Relaxed crystal structures

Sr2AsF (Pmmn), relaxed in r2SCAN:
{"group": "Pmmn", "origin": 2, "cell": {"a": 4.444, "b": 5.65, "c": 9.095}, "sites": [["Sr", "2a", 0.25, 0.25, 0.0663], ["Sr", "2a", 0.25, 0.25, 0.5919], ["As", "2b", 0.25, 0.75, 0.1741], ["F", "2b", 0.25, 0.75, 0.551]]}

Sr2AsF (R-3m), relaxed in r2SCAN:
{"group": "R-3m", "cell": {"a": 4.414, "c": 18.34}, "sites": [["As", "3a", 0, 0, 0], ["F", "3b", 0, 0, 0.5], ["Sr", "6c", 0, 0, 0.2457]]}

Sr2AsF (P3m1), relaxed in r2SCAN:
{"group": "P3m1", "cell": {"a": 4.52, "c": 6.728}, "sites": [["As", "1a", 0, 0, 0], ["Sr", "1b", "1/3", "2/3", 0.2143], ["Sr", "1c", "2/3", "1/3", 0.7448], ["F", "1b", "1/3", "2/3", 0.5706]]}

Sr2AsF (P21/c), relaxed in r2SCAN:
{"group": "P2_1/c", "cell": {"a": 7.396, "b": 7.965, "c": 7.19, "beta": 102.85}, "sites": [["As", "4e", 0.3003, 0.0619, 0.1835], ["F", "4e", 0.1238, 0.6484, 0.1104], ["Sr", "4e", 0.0642, 0.3772, 0.2572], ["Sr", "4e", 0.5839, 0.2638, 0.0027]]}

Sr2AsF (Pnma), relaxed in r2SCAN:
{"group": "Pnma", "cell": {"a": 7.031, "b": 4.331, "c": 13.693}, "sites": [["Sr", "4c", 0.736, 0.25, 0.0352], ["Sr", "4c", 0.031, 0.75, 0.2445], ["As", "4c", 0.2882, 0.25, 0.1325], ["F", "4c", 0.7733, 0.75, 0.127]]}

Sr2AsCl (Pnma), relaxed in r2SCAN:
{"group": "Pnma", "cell": {"a": 7.643, "b": 4.319, "c": 14.715}, "sites": [["Sr", "4c", 0.7156, 0.25, -0.0073], ["Sr", "4c", 0.154, 0.75, 0.2571], ["As", "4c", 0.4144, 0.25, 0.1454], ["Cl", "4c", 0.9182, 0.75, 0.0938]]}

Sr2AsCl (P21/c), relaxed in r2SCAN:
{"group": "P2_1/c", "cell": {"a": 8.037, "b": 8.265, "c": 7.689, "beta": 107.37}, "sites": [["As", "4e", 0.2902, 0.0679, 0.1899], ["Cl", "4e", 0.1727, 0.6244, 0.1197], ["Sr", "4e", 0.0577, 0.3608, 0.2978], ["Sr", "4e", 0.5504, 0.2584, 0.0356]]}

Sr2AsF (P4/nmm), relaxed in r2SCAN:
{"group": "P4/nmm", "origin": 2, "cell": {"a": 4.752, "c": 8.83}, "sites": [["Sr", "2b", 0.75, 0.25, 0.5], ["Sr", "2c", 0.25, 0.25, 0.1343], ["F", "2c", 0.25, 0.25, 0.4103], ["As", "2c", 0.25, 0.25, 0.7761]]}

Sr2AsF (I-42d), relaxed in r2SCAN:
{"group": "I-42d", "cell": {"a": 7.29, "c": 7.947}, "sites": [["F", "4a", 0, 0, 0], ["As", "4b", 0, 0, 0.5], ["Sr", "8d", 0.1953, 0.25, 0.125]]}

Sr2AsF (Cmcm), relaxed in r2SCAN:
{"group": "Cmcm", "cell": {"a": 4.34, "b": 22.838, "c": 4.659}, "sites": [["As", "4c", 0, 0.3344, 0.25], ["F", "4c", 0, 0.0392, 0.25], ["Sr", "4c", 0, 0.1961, 0.25], ["Sr", "4c", 0, 0.9316, 0.25]]}

Sr2AsF (Cmcm), relaxed in r2SCAN:
{"group": "Cmcm", "cell": {"a": 4.342, "b": 13.724, "c": 6.968}, "sites": [["Sr", "4a", 0, 0, 0], ["Sr", "4c", 0, 0.7148, 0.25], ["As", "4c", 0, 0.3817, 0.25], ["F", "4c", 0, 0.1228, 0.25]]}
